Relaxed point defects in Cu2ZnGeS2Se2 (C2)

Each is one defect in a periodic cell, named by the atoms that it adds and removes. Nearby atoms may have rearranged, and its site needn't be the most stable one. Unless it was free, the lattice is the bulk crystal's, which may come from another functional.

Ge in place of one S atom (Cu12Ge7S11Se12Zn6, charge -1, atomic moments summing to 0.7 μB), relaxed in r2SCAN:
48
Lattice="-3.845 5.4153 7.7488 -3.845 -5.4153 7.7488 7.6516 0 7.729" pbc="T T T"
Ge 0.036 -0.095 3.877
S -1.838 1.236 3.869
Zn -1.951 -2.965 5.772
Se 0.017 -1.494 5.785
Cu -1.879 2.448 5.8
Ge -3.827 -0.094 7.711
Ge 3.762 -0.102 7.717
Cu -0.043 -0.018 7.713
S -1.963 1.226 7.714
Ge -2.087 -4.059 7.842
Cu 7.48 -0.049 7.766
S 1.892 1.197 7.758
Zn 1.901 -2.92 9.621
Se -0.085 -1.491 9.647
Se -3.829 -1.393 9.715
Se 3.852 -1.441 9.683
Cu 1.918 2.411 9.667
Zn -1.862 2.538 9.673
Se -3.876 3.921 9.686
Se 0.098 3.937 9.671
Cu -1.991 -2.923 9.871
S 1.97 -4.19 11.601
Ge -0.01 -0.093 11.605
Cu 3.835 0.086 11.57
S -1.879 1.235 11.619
S 1.868 1.233 11.588
S -1.92 -4.209 11.685
Cu -3.855 0.071 11.658
Cu 1.928 -2.973 13.527
Se -3.86 -1.438 13.543
Se 3.765 -1.4 13.46
Zn 1.914 2.538 13.53
Se -0.058 3.961 13.508
Zn -1.945 -2.871 13.598
Se 0.053 -1.468 13.558
Cu -1.945 2.438 13.558
Se 3.901 3.975 13.562
S 1.782 -4.195 15.447
Ge -3.945 0.01 15.499
Cu 0.02 0.024 15.476
S -1.923 1.188 15.462
S 1.959 1.235 15.458
Zn 1.91 -2.898 17.406
Se -0.061 -1.47 17.387
Cu 1.848 2.459 17.356
Ge -0.01 -0.09 19.329
Cu -3.823 0.011 19.323
S 1.833 1.235 19.253

Ge in place of one Se atom (Cu12Ge7S12Se11Zn6, charge -2), relaxed in r2SCAN:
48
Lattice="-3.845 5.4153 7.7488 -3.845 -5.4153 7.7488 7.6516 0 7.729" pbc="T T T"
Ge -0.007 -0.093 3.851
S -1.878 1.236 3.877
Se 0.055 -1.442 5.818
Cu -1.919 2.448 5.817
Zn -1.909 -2.914 5.852
S -1.859 -4.204 7.747
Ge 3.785 -0.121 7.702
Cu -0.031 0.072 7.738
S -2.014 1.226 7.721
Cu -3.829 -5.36 7.767
S 1.935 1.267 7.798
Zn 1.91 -2.918 9.611
Se -0.058 -1.456 9.645
Zn -1.827 2.628 9.643
Cu -1.932 -3.009 9.67
Se 3.85 -1.461 9.698
Se -3.775 -1.448 9.694
Cu 1.923 2.455 9.696
Se -3.937 3.953 9.664
Ge 0.124 3.877 9.9
Cu -0.026 -5.311 11.543
S -2 -4.161 11.63
S 1.97 -4.144 11.613
Ge -0.046 -0.091 11.605
Cu -3.875 0.032 11.622
Cu 3.842 0.022 11.609
S -1.919 1.201 11.601
S 1.877 1.169 11.601
Se -0.044 3.993 13.44
Se 3.768 -1.476 13.516
Se -3.926 -1.414 13.533
Cu -1.912 2.451 13.496
Zn 1.878 2.522 13.507
Cu 1.863 -2.99 13.565
Zn -2.017 -2.86 13.595
Se 0.011 -1.467 13.564
Se 3.852 3.967 13.553
S -1.995 1.253 15.42
S 1.849 -4.209 15.469
Ge 3.802 -0.099 15.455
Cu -0.054 0.075 15.463
S 1.934 1.236 15.472
Ge -3.823 -0.248 15.69
Zn 1.918 -2.89 17.4
Se -0.026 -1.437 17.38
Cu 1.849 2.43 17.414
Ge -0.039 -0.087 19.342
S 1.835 1.227 19.342

Ge in place of one Se atom (Cu12Ge7S12Se11Zn6, charge -1, atomic moments summing to 0.6 μB), relaxed in r2SCAN:
48
Lattice="-3.845 5.4153 7.7488 -3.845 -5.4153 7.7488 7.6516 0 7.729" pbc="T T T"
Ge 0.007 -0.105 3.836
S -1.866 1.225 3.872
Zn -1.916 -2.915 5.826
Se 0.048 -1.457 5.799
Cu -1.913 2.461 5.797
S -1.878 -4.196 7.743
Ge 3.798 -0.102 7.746
Cu -0.04 0.039 7.719
S -2.012 1.202 7.685
Cu -3.85 -5.374 7.767
S 1.926 1.237 7.759
Zn 1.905 -2.9 9.614
Se -0.067 -1.454 9.642
Zn -1.765 2.504 9.618
Cu -1.958 -2.988 9.665
Se 3.867 -1.455 9.704
Se -3.803 -1.441 9.696
Cu 1.963 2.388 9.725
Se -3.842 3.928 9.653
Ge 0.114 3.903 9.899
Cu 0.042 -5.318 11.579
S -1.97 -4.188 11.596
S 1.983 -4.107 11.627
Ge -0.055 -0.114 11.613
Cu -3.879 0.038 11.627
Cu 3.826 0.036 11.613
S -1.915 1.194 11.612
S 1.844 1.184 11.64
Se 3.765 -1.468 13.514
Se -3.911 -1.419 13.538
Cu -1.922 2.448 13.498
Zn 1.874 2.551 13.548
Se -0.063 4.02 13.499
Se 3.859 3.97 13.547
Cu 1.862 -2.969 13.586
Zn -2 -2.877 13.551
Se 0.002 -1.467 13.576
S -2.009 1.265 15.426
S 1.839 -4.201 15.481
Ge 3.784 -0.1 15.454
Cu -0.068 0.088 15.457
S 1.921 1.237 15.485
Ge -3.859 -0.182 15.644
Zn 1.889 -2.883 17.416
Se -0.08 -1.424 17.374
Cu 1.892 2.458 17.41
Ge -0.049 -0.073 19.348
S 1.832 1.227 19.321

Ge in place of one Cu atom (Cu11Ge7S12Se12Zn6, charge +3), loosely relaxed in r2SCAN:
48
Lattice="-3.845 5.4153 7.7488 -3.845 -5.4153 7.7488 7.6516 0 7.729" pbc="T T T"
S -1.905 1.23 3.876
Ge -0.033 -0.033 3.968
Se 0.074 -1.465 5.844
Cu -1.926 2.43 5.798
Zn -1.914 -2.823 5.886
Ge 3.83 -0.023 7.636
Cu 0.008 0.051 7.736
S -1.952 1.215 7.697
S -1.891 -4.21 7.752
Ge -3.745 -0.161 7.793
S 1.954 1.242 7.759
Se -0.047 -1.432 9.646
Se -3.83 3.963 9.636
Cu -1.901 -2.987 9.677
Zn 1.79 -2.994 9.673
Se -3.767 -1.481 9.741
Se 3.791 -1.432 9.701
Zn -1.837 2.404 9.676
Cu 1.856 2.449 9.678
Se 0.008 3.967 9.704
Cu -0.046 -5.36 11.613
S -1.993 -4.19 11.593
S 1.919 -4.185 11.648
Ge -0.003 -0.116 11.629
Cu -3.835 0.045 11.618
S -1.859 1.213 11.644
S 1.858 1.221 11.595
Cu 3.808 0.048 11.65
Zn -1.93 -2.862 13.548
Se -3.913 -1.454 13.507
Se 3.74 -1.453 13.535
Zn 1.89 2.605 13.474
Se -0.094 3.964 13.509
Se 3.897 3.969 13.526
Cu 1.882 -2.987 13.564
Se 0.054 -1.446 13.593
Cu -1.945 2.416 13.553
Cu 3.795 -5.373 15.427
S 1.865 -4.191 15.482
Ge -3.874 -0.124 15.472
Cu -0.042 0.07 15.477
S -2.017 1.21 15.461
S 1.912 1.253 15.517
Se -0.091 -1.462 17.348
Zn 1.888 -2.875 17.424
Ge 1.88 2.568 17.414
Ge -0.134 -0.147 19.296
S 1.885 1.235 19.305

Ge in place of one Cu atom (Cu11Ge7S12Se12Zn6, charge +1), relaxed in r2SCAN:
48
Lattice="-3.845 5.4153 7.7488 -3.845 -5.4153 7.7488 7.6516 0 7.729" pbc="T T T"
Ge -0.002 -0.057 3.881
S -1.894 1.217 3.927
Zn -1.87 -2.877 5.743
Se 0.084 -1.466 5.778
Cu -1.887 2.444 5.849
Cu -0.124 -0.006 7.704
S -2.021 1.201 7.726
S -1.479 -4.045 7.752
Ge 3.594 -0.133 7.753
S 1.779 1.217 7.753
Zn -1.908 2.513 9.646
Se -3.902 3.984 9.638
Cu -1.909 -2.971 9.714
Zn 1.897 -2.908 9.667
Se -3.799 -1.516 9.697
Se 3.844 -1.457 9.712
Se -0.048 -1.443 9.651
Cu 1.859 2.408 9.683
Se 0.044 3.968 9.697
Cu -0.028 -5.371 11.604
S -1.973 -4.194 11.596
S 1.928 -4.188 11.629
Ge -0.02 -0.089 11.601
Cu -3.842 0.031 11.582
Cu 3.792 0.025 11.645
S -1.89 1.231 11.599
S 1.851 1.223 11.618
Se 0.028 -1.467 13.536
Se 3.773 -1.511 13.531
Se -3.874 -1.44 13.517
Cu -1.911 2.417 13.541
Se 3.861 3.936 13.539
Se -0.08 3.978 13.521
Cu 1.887 -3.002 13.553
Zn -1.938 -2.904 13.556
Zn 1.84 2.492 13.582
Ge 3.8 -5.062 15.415
S 1.442 -4.073 15.508
Ge -3.653 -0.119 15.478
Ge 3.794 -0.139 15.48
Cu 0.052 -0.031 15.48
S -1.824 1.212 15.462
S 1.957 1.202 15.505
Se -0.113 -1.464 17.42
Cu 1.856 2.438 17.396
Zn 1.839 -2.87 17.509
Ge -0.053 -0.065 19.322
S 1.848 1.206 19.311

Ge in place of one Cu atom (Cu11Ge7S12Se12Zn6, charge +2, atomic moments summing to 0.8 μB), loosely relaxed in r2SCAN:
48
Lattice="-3.845 5.4153 7.7488 -3.845 -5.4153 7.7488 7.6516 0 7.729" pbc="T T T"
S -1.886 1.25 3.886
Ge -0.016 -0.034 3.956
Se 0.069 -1.455 5.848
Cu -1.929 2.438 5.814
Zn -1.909 -2.844 5.916
Ge 3.823 -0.035 7.649
Ge -3.787 -0.149 7.737
Cu -0.005 0.06 7.743
S -1.974 1.22 7.713
S 1.952 1.244 7.739
S -1.883 -4.197 7.795
Se -0.061 -1.439 9.641
Cu 1.882 2.453 9.649
Cu -1.922 -2.964 9.706
Zn 1.823 -2.956 9.667
Se -3.788 -1.452 9.712
Se 3.779 -1.383 9.688
Zn -1.862 2.454 9.682
Se -3.79 4.039 9.66
Se 0.034 3.964 9.708
S 1.852 1.215 11.547
Cu -0.038 -5.353 11.605
S -1.983 -4.175 11.612
S 1.933 -4.185 11.634
Ge -0.015 -0.109 11.609
Cu -3.844 0.026 11.634
S -1.877 1.217 11.635
Cu 3.823 0.067 11.653
S -5.807 1.152 11.756
Zn 1.883 2.568 13.432
Se -3.906 -1.459 13.535
Se 3.769 -1.471 13.506
Cu -1.944 2.421 13.548
Se -0.085 3.967 13.501
Cu 1.893 -2.985 13.55
Zn -1.93 -2.863 13.553
Se 0.048 -1.463 13.561
Se 3.863 3.944 13.572
S 1.914 1.145 15.324
Cu 3.794 -5.347 15.433
S 1.853 -4.176 15.472
Ge -3.869 -0.113 15.491
Cu -0.068 0.026 15.462
S -2.008 1.216 15.462
Zn 1.89 -2.871 17.423
Se -0.076 -1.44 17.386
Ge 1.896 2.479 17.405
Ge -0.105 -0.143 19.364

Ge in place of one Zn atom (Cu12Ge7S12Se12Zn5, charge +2), loosely relaxed in r2SCAN:
48
Lattice="-3.845 5.4153 7.7488 -3.845 -5.4153 7.7488 7.6516 0 7.729" pbc="T T T"
Ge 0.072 -0.138 3.849
S -1.886 1.243 3.851
Zn -1.898 -2.893 5.801
Se 0.062 -1.451 5.824
Cu -1.948 2.462 5.78
S -1.858 -4.181 7.749
Cu -0.021 0.046 7.731
S -1.971 1.227 7.699
Cu -3.828 -5.354 7.769
Ge 3.745 -0.127 7.754
S 1.936 1.238 7.752
Se -0.077 -1.442 9.642
Se -3.881 3.951 9.642
Cu -1.917 -2.997 9.687
Zn 1.879 -2.887 9.685
Se -3.787 -1.488 9.701
Se 3.871 -1.464 9.704
Cu 1.893 2.424 9.677
Zn -1.904 2.519 9.669
Se 0.059 3.968 9.706
Cu -0.009 -5.368 11.613
S -1.961 -4.191 11.6
Ge -0.028 -0.1 11.608
Cu -3.861 0.023 11.63
Cu 3.792 0.072 11.571
S -1.899 1.214 11.616
S 1.829 1.233 11.605
S 1.943 -4.173 11.652
Se -3.894 -1.463 13.536
Se 3.791 -1.437 13.477
Zn 1.87 2.533 13.549
Se -0.075 3.981 13.527
Cu 1.915 -2.955 13.584
Zn -1.929 -2.891 13.553
Se 0.036 -1.462 13.562
Cu -1.943 2.41 13.552
Se 3.847 3.971 13.587
Ge 3.796 -0.054 15.402
S 1.876 -4.167 15.505
Ge -3.853 -0.103 15.489
Cu -0.029 0.043 15.459
S -1.978 1.215 15.486
S 1.933 1.236 15.497
Ge 1.877 -2.864 17.422
Se -0.089 -1.451 17.38
Cu 1.88 2.442 17.417
S 1.848 1.219 19.325
Ge -0.03 -0.053 19.419

Zn in place of one Cu atom (Cu31Ge16S32Se32Zn17, charge +1), relaxed in r2SCAN:
128
Lattice="-15.3288 0 0.0265 -7.6516 -10.8306 -7.729 7.6516 -10.8306 7.729" pbc="T T T"
Se -19.105 -12.28 -5.759
Se -15.365 -12.281 -5.793
Se -11.434 -12.277 -5.763
Se -7.707 -12.277 -5.813
Cu -13.408 -8.399 -5.787
Cu -5.736 -8.399 -5.792
Zn -17.235 -8.308 -5.776
Zn -9.571 -8.328 -5.79
Cu -7.659 -16.21 -3.858
S -17.288 -15.018 -3.862
S -9.624 -15.016 -3.875
Ge -7.658 -10.925 -3.858
Cu -11.49 -10.798 -3.851
S -13.454 -9.598 -3.867
S -5.794 -9.602 -3.877
Ge -11.53 -5.53 -3.866
Cu -15.32 -16.213 -3.847
S -13.351 -15.015 -3.833
S -5.691 -15.007 -3.849
Ge -15.321 -10.913 -3.85
Cu -19.156 -10.797 -3.849
S -17.186 -9.599 -3.824
S -9.52 -9.599 -3.835
Ge -19.143 -5.516 -3.835
Zn -17.241 -13.689 -1.951
Se -3.891 -12.28 -1.959
Se -15.383 -17.684 -1.923
Se -11.45 -17.69 -1.893
Se -7.713 -17.695 -1.948
Se -3.782 -17.694 -1.913
Cu -13.403 -13.809 -1.918
Cu -5.76 -13.811 -1.931
Zn -9.576 -13.726 -1.923
Se -15.271 -12.28 -1.896
Se -11.54 -12.279 -1.939
Se -7.617 -12.276 -1.9
Cu -17.238 -8.389 -1.908
Cu -9.578 -8.396 -1.919
Zn -13.41 -8.303 -1.916
Zn -5.742 -8.304 -1.931
Se -15.37 -6.861 -1.93
Se -11.437 -6.852 -1.899
Se -7.709 -6.864 -1.936
Se -3.779 -6.863 -1.901
Cu -13.419 -2.978 -1.907
Cu -5.735 -2.982 -1.921
Zn -9.577 -2.858 -1.878
Zn -1.914 -2.894 -1.926
Cu -7.665 -21.628 0.027
Cu -0.002 -21.629 0.003
S -13.364 -20.426 0.041
S -9.632 -20.431 -0.003
S -5.695 -20.432 0.024
S -1.968 -20.433 -0.017
Ge -15.288 -16.361 0.043
Ge -7.676 -16.349 0.013
Cu -11.491 -16.214 0.023
Cu -3.85 -16.221 -0.003
S -13.457 -15.012 -0.004
S -9.526 -15.013 0.032
S -5.808 -15.02 -0.016
S -1.866 -15.024 -0.012
Ge -11.493 -10.923 0.013
Ge -3.818 -10.892 -0.036
Cu -15.326 -10.787 -0.001
Cu -7.664 -10.793 0.009
S -13.357 -9.596 0.037
S -9.632 -9.597 -0.002
S -5.686 -9.601 0.029
S -1.956 -9.589 -0.014
Ge -7.656 -5.504 0.018
Ge -0.003 -5.504 -0.001
Cu -11.5 -5.381 0.026
Cu -3.833 -5.379 0.011
S -13.466 -4.187 0.005
S -9.527 -4.185 0.033
S -5.798 -4.18 -0.005
S -1.864 -4.184 0.022
Ge -11.499 -0.081 0.027
Ge -3.832 -0.095 0.01
Se -11.549 -17.695 1.936
Se -3.883 -17.701 1.908
Zn -5.808 -13.76 1.939
Zn -1.918 -13.734 1.937
Se -7.721 -12.272 1.926
Se 0.013 -12.252 1.918
Cu -5.75 -8.394 1.947
Cu 1.909 -8.394 1.932
Zn -1.92 -8.28 1.939
Se -11.552 -6.865 1.938
Se -3.888 -6.859 1.925
Cu -1.92 -2.98 1.939
Zn 1.906 -2.887 1.926
Se -7.619 -17.695 1.972
Se 0.044 -17.701 1.972
Zn -13.356 -13.758 1.96
Cu -9.585 -13.814 1.952
Se -11.445 -12.269 1.979
Se -3.851 -12.252 1.96
Zn -9.585 -8.305 1.953
Se -7.617 -6.866 1.97
Se 0.049 -6.858 1.956
Cu -9.585 -2.978 1.952
Zn -5.743 -2.887 1.951
S 1.849 -9.603 3.846
Cu -7.678 -16.213 3.885
Cu 0.011 -16.221 3.883
S -9.639 -15.014 3.872
S -5.708 -15.01 3.903
S -1.969 -15.028 3.884
S 1.972 -15.016 3.888
Ge -7.675 -10.924 3.891
Ge -0.02 -10.892 3.915
Cu -3.845 -10.789 3.909
Cu 3.823 -10.794 3.872
S -9.534 -9.596 3.905
S -5.809 -9.599 3.865
S -1.882 -9.589 3.89
Ge -3.835 -5.502 3.881
Ge 3.818 -5.501 3.863
Se -7.628 -12.278 5.844
Se -3.898 -12.282 5.803
Se 0.051 -12.279 5.838
Se 3.776 -12.278 5.781
Cu -1.933 -8.389 5.813
Cu 5.737 -8.396 5.798
Zn -5.758 -8.304 5.821
Zn 1.903 -8.305 5.81

Cu in place of one Zn atom (Cu33Ge16S32Se32Zn15, charge -1), relaxed in r2SCAN:
128
Lattice="-15.3288 0 0.0265 -7.6516 -10.8306 -7.729 7.6516 -10.8306 7.729" pbc="T T T"
Se -19.105 -12.28 -5.757
Se -15.367 -12.28 -5.795
Se -11.434 -12.266 -5.774
Se -7.709 -12.269 -5.805
Cu -13.37 -8.369 -5.782
Cu -9.576 -8.393 -5.788
Cu -5.783 -8.371 -5.799
Zn -17.239 -8.297 -5.777
Cu -7.66 -16.213 -3.854
S -17.292 -15.015 -3.858
S -9.626 -15.013 -3.871
Cu -11.468 -10.782 -3.852
Cu -3.832 -10.8 -3.864
S -13.451 -9.598 -3.875
S -9.516 -9.577 -3.859
S -5.798 -9.606 -3.885
Ge -11.502 -5.533 -3.898
Ge -3.828 -5.502 -3.866
Cu -15.322 -16.213 -3.833
S -13.352 -15.008 -3.84
S -5.689 -15.013 -3.848
Ge -15.314 -10.913 -3.843
Ge -7.698 -10.899 -3.845
S -17.187 -9.597 -3.828
Se -15.38 -17.688 -1.92
Se -11.449 -17.697 -1.896
Se -7.705 -17.696 -1.939
Se -3.773 -17.688 -1.901
Cu -13.408 -13.807 -1.918
Cu -5.743 -13.816 -1.924
Zn -9.573 -13.713 -1.914
Zn -1.906 -13.739 -1.916
Se -15.279 -12.279 -1.891
Se -11.54 -12.274 -1.939
Se -7.606 -12.288 -1.899
Se -3.871 -12.285 -1.948
Cu -9.576 -8.409 -1.929
Cu -1.916 -8.393 -1.934
Zn -13.386 -8.303 -1.924
Zn -5.759 -8.309 -1.947
Se -15.37 -6.868 -1.928
Se -11.44 -6.856 -1.906
Se -7.718 -6.859 -1.95
Se -3.787 -6.864 -1.911
Cu -13.413 -2.977 -1.908
Cu -5.75 -2.984 -1.928
Zn -9.582 -2.909 -1.938
Zn -1.918 -2.882 -1.935
Cu -7.66 -21.63 0.015
Cu -0.024 -21.612 0.004
S -13.366 -20.426 0.046
S -9.63 -20.43 0
S -5.69 -20.434 0.029
S -1.97 -20.407 0.005
Ge 0.012 -16.364 0.046
Ge -7.661 -16.335 0.016
Cu -11.498 -16.217 0.025
Cu -3.833 -16.232 0.047
S -13.455 -15.008 -0.003
S -9.529 -15.016 0.032
S -5.797 -15.02 -0.007
S -1.856 -15.025 0.022
Ge -11.494 -10.924 0.02
Ge -3.837 -10.923 0.005
Cu -7.667 -10.799 0.008
Cu 0.001 -10.8 0.001
S -13.358 -9.597 0.034
S -9.633 -9.601 -0.002
S -5.696 -9.593 0.02
S -1.968 -9.601 -0.015
Ge -15.328 -5.504 0.024
Ge -7.662 -5.514 0.01
Cu -11.498 -5.382 0.01
Cu -3.832 -5.383 0.006
S -13.465 -4.18 0.01
S -9.524 -4.182 0.029
S -5.799 -4.184 -0.008
S -1.862 -4.181 0.018
Ge -11.504 -0.083 0.02
Ge -3.789 -0.064 -0.004
Se -11.557 -17.696 1.941
Se -3.822 -17.734 1.923
Cu -1.919 -13.817 1.938
Se -7.715 -12.277 1.925
Se -0.047 -12.28 1.919
Cu -5.756 -8.397 1.946
Zn -1.919 -8.307 1.938
Se -11.545 -6.863 1.929
Se -3.884 -6.863 1.925
Cu -1.921 -2.973 1.939
Zn -5.733 -2.876 1.938
Zn 1.894 -2.876 1.938
Se -7.616 -17.696 1.966
Se -0.021 -17.733 1.954
Cu -9.584 -13.81 1.952
Zn -13.409 -13.733 1.951
Zn -5.755 -13.733 1.95
Se -11.452 -12.276 1.98
Se -3.789 -12.28 1.96
Cu -13.413 -8.396 1.958
Zn -9.583 -8.314 1.952
Se -7.623 -6.863 1.976
Se 0.045 -6.863 1.955
Cu -9.585 -2.981 1.951
Cu -0.008 -16.234 3.831
Cu -7.671 -16.216 3.882
S -9.637 -15.016 3.87
S -5.71 -15.006 3.902
S -1.98 -15.027 3.85
S 1.959 -15.018 3.881
Ge -7.673 -10.925 3.885
Ge 0 -10.922 3.873
Cu -3.841 -10.801 3.879
Cu 3.826 -10.799 3.873
S -9.532 -9.6 3.903
S -5.807 -9.601 3.867
S -1.868 -9.599 3.889
S 1.861 -9.594 3.854
Ge -3.839 -5.502 3.882
Ge 3.825 -5.512 3.868
Se -7.627 -12.274 5.844
Se -3.888 -12.28 5.797
Se 0.031 -12.283 5.826
Se 3.766 -12.288 5.779
Cu -1.926 -8.394 5.81
Cu 5.735 -8.409 5.805
Zn -5.78 -8.302 5.825
Zn 1.92 -8.307 5.822

One Cu vacancy (Cu31Ge16S32Se32Zn16, charge -1), relaxed in r2SCAN:
127
Lattice="-15.3288 0 0.0265 -7.6516 -10.8306 -7.729 7.6516 -10.8306 7.729" pbc="T T T"
Se -7.693 -12.177 -5.905
Se -19.096 -12.278 -5.766
Se -15.366 -12.289 -5.795
Se -11.443 -12.272 -5.781
Cu -21.059 -8.417 -5.785
Cu -13.408 -8.386 -5.783
Zn -9.586 -8.362 -5.829
Zn -17.233 -8.301 -5.784
Cu -7.66 -16.194 -3.864
S -17.285 -15.024 -3.859
S -9.623 -14.992 -3.89
S -5.691 -14.993 -3.862
Ge -7.66 -10.955 -3.901
Cu -19.157 -10.8 -3.851
Cu -11.491 -10.799 -3.861
S -13.457 -9.595 -3.866
S -5.798 -9.608 -3.88
Ge -11.5 -5.5 -3.854
Cu -15.321 -16.232 -3.83
S -13.354 -15.021 -3.834
Ge -15.322 -10.919 -3.847
S -17.185 -9.594 -3.827
S -9.516 -9.606 -3.839
Ge -19.143 -5.496 -3.837
Se -3.874 -12.28 -1.953
Se -15.366 -17.724 -1.923
Se -11.448 -17.693 -1.901
Se -7.707 -17.68 -1.949
Se -3.78 -17.691 -1.916
Cu -13.411 -13.815 -1.913
Cu -5.753 -13.806 -1.93
Zn -9.566 -13.718 -1.925
Zn -1.914 -13.733 -1.93
Se -15.28 -12.28 -1.889
Se -11.542 -12.28 -1.937
Se -7.616 -12.268 -1.905
Cu -9.582 -8.399 -1.922
Cu -1.917 -8.389 -1.932
Zn -13.414 -8.299 -1.912
Zn -5.747 -8.318 -1.939
Se -15.377 -6.853 -1.924
Se -11.448 -6.858 -1.895
Se -7.71 -6.871 -1.942
Se -3.787 -6.859 -1.908
Cu -5.745 -2.982 -1.927
Cu -13.488 -2.92 -1.917
Zn -9.597 -2.886 -1.92
Zn -17.187 -2.828 -1.902
Cu -7.666 -21.65 0.014
S -13.306 -20.46 0.047
S -2.022 -20.463 -0.023
S -9.586 -20.426 -0.002
S -5.741 -20.426 0.026
Ge -15.326 -16.364 0.027
Ge -7.663 -16.334 0.012
Cu -11.494 -16.218 0.02
Cu -3.837 -16.22 0.008
S -13.465 -15.026 0.004
S -9.526 -15.012 0.031
S -5.799 -15.013 -0.009
S -1.86 -15.027 0.02
Ge -11.497 -10.927 0.021
Ge -3.832 -10.927 0.006
Cu -7.667 -10.792 0.014
Cu -0.002 -10.798 0.001
S -13.36 -9.598 0.038
S -9.637 -9.599 -0.001
S -5.691 -9.598 0.024
S -1.968 -9.598 -0.014
Ge -7.665 -5.511 0.014
Ge -0.001 -5.478 0.001
Cu -11.507 -5.372 0.022
Cu -3.828 -5.371 0.006
S -13.465 -4.166 0
S -9.526 -4.185 0.032
S -5.803 -4.185 -0.007
S -1.864 -4.164 0.021
Ge -11.475 -0.055 0.023
Ge -3.853 -0.056 0.004
Se -11.548 -17.692 1.943
Se -3.881 -17.694 1.929
Cu -1.921 -13.816 1.938
Zn -5.762 -13.719 1.949
Zn 1.913 -13.732 1.932
Se -7.714 -12.27 1.931
Se -0.05 -12.281 1.916
Cu -5.752 -8.398 1.948
Cu 1.911 -8.389 1.932
Zn -1.918 -8.299 1.941
Se -11.544 -6.861 1.935
Se -3.884 -6.858 1.921
Zn -5.736 -2.887 1.948
Cu -1.848 -2.916 1.939
Zn 1.857 -2.828 1.925
Se -7.622 -17.678 1.975
Se 0.036 -17.723 1.952
Cu -9.58 -13.806 1.954
Se -11.455 -12.28 1.98
Se -3.788 -12.281 1.964
Zn -9.585 -8.319 1.967
Se -7.622 -6.871 1.97
Se 0.045 -6.852 1.952
Cu -9.59 -2.982 1.953
Cu -7.672 -16.195 3.892
Cu -0.012 -16.231 3.859
S -9.636 -14.995 3.883
S -5.703 -14.992 3.911
S -1.974 -15.02 3.859
S 1.958 -15.024 3.883
Ge -7.669 -10.955 3.927
Ge -0.005 -10.92 3.875
Cu -3.842 -10.801 3.889
Cu 3.825 -10.801 3.879
S -9.53 -9.609 3.904
S -5.813 -9.608 3.862
S -1.87 -9.597 3.89
S 1.858 -9.596 3.851
Ge -3.827 -5.499 3.879
Ge 3.815 -5.496 3.863
Se -3.889 -12.272 5.809
Se 0.034 -12.29 5.823
Se 3.766 -12.279 5.794
Cu -1.925 -8.386 5.809
Cu 5.724 -8.419 5.813
Zn 1.906 -8.302 5.81
Se -7.636 -12.177 5.931
Zn -5.743 -8.36 5.853
